Relaxed point defects in PbBi2S4 (R-3m)

Each is one defect in a periodic cell, named by the atoms that it adds and removes. Nearby atoms may have rearranged, and its site needn't be the most stable one. Unless it was free, the lattice is the bulk crystal's, which may come from another functional.

One Bi vacancy (Bi17Pb9S36, net moment 1 μB), relaxed in r2SCAN+rVV10:
62
Lattice="6.0925 10.5526 0 -18.2776 -10.5526 0 -2.0308 1.1725 12.807" pbc="T T T"
Pb -14.208 -3.536 0.002
Pb -6.141 -3.511 0.023
Pb -4.056 -0.06 0.008
Pb -6.059 3.488 0.018
Pb -10.16 -3.522 0.091
Pb -12.153 -0.054 0.081
Pb -8.151 -0.076 0.11
S -12.289 -2.429 1.685
S -10.164 1.29 1.693
S -8.073 -2.428 1.764
S -6.079 1.113 1.809
S -2.037 1.118 1.808
S -4.05 4.644 1.804
S 2.083 8.168 1.839
S -14.026 -5.778 1.944
S -0.181 4.732 1.981
Bi -12.276 -4.714 3.601
Bi -4.05 2.311 3.636
Bi -1.913 5.751 3.646
Bi 3.927 9.29 3.562
Bi -6.219 -1.166 3.699
Bi -8.104 2.176 3.727
Bi 0.086 2.207 3.659
Bi 2.026 5.79 3.71
S -10.761 -1.349 4.171
S -14.258 -3.577 5.049
S -4.054 -0.049 5.013
S -1.962 3.433 5.02
S -6.096 3.521 4.998
S -16.242 -7.119 5.078
S -12.113 -0.198 5.103
S 0.018 6.957 5.074
S -7.99 0.024 5.157
S -14.187 -5.913 7.799
S -12.165 -2.395 7.799
S -8.153 -2.374 7.758
S -10.13 1.149 7.812
S -2.003 1.14 7.798
S -6.06 1.234 7.791
S 0.014 4.633 7.794
S -4.076 4.676 7.765
S 2.049 8.189 7.781
Bi -18.264 -8.234 9.209
Bi -16.26 -4.702 9.196
Bi -12.179 -4.718 9.184
Bi -14.203 -1.208 9.216
Bi -10.141 -1.211 9.205
Bi -6.08 -1.236 9.179
Bi -8.092 2.321 9.172
Bi -4.057 2.329 9.158
Bi -2.012 5.856 9.178
S -0.009 7.045 10.872
S -14.204 -3.563 11.036
S -4.063 -0.028 11.004
S -16.293 -7.015 11.106
S -10.119 -3.55 11.061
S -12.183 -0.04 11.054
S -8.127 -0.047 11.063
S -6.069 3.481 11.071
S -1.952 3.545 11.099
Pb -18.259 -5.923 12.755
Pb -4.091 4.645 12.797
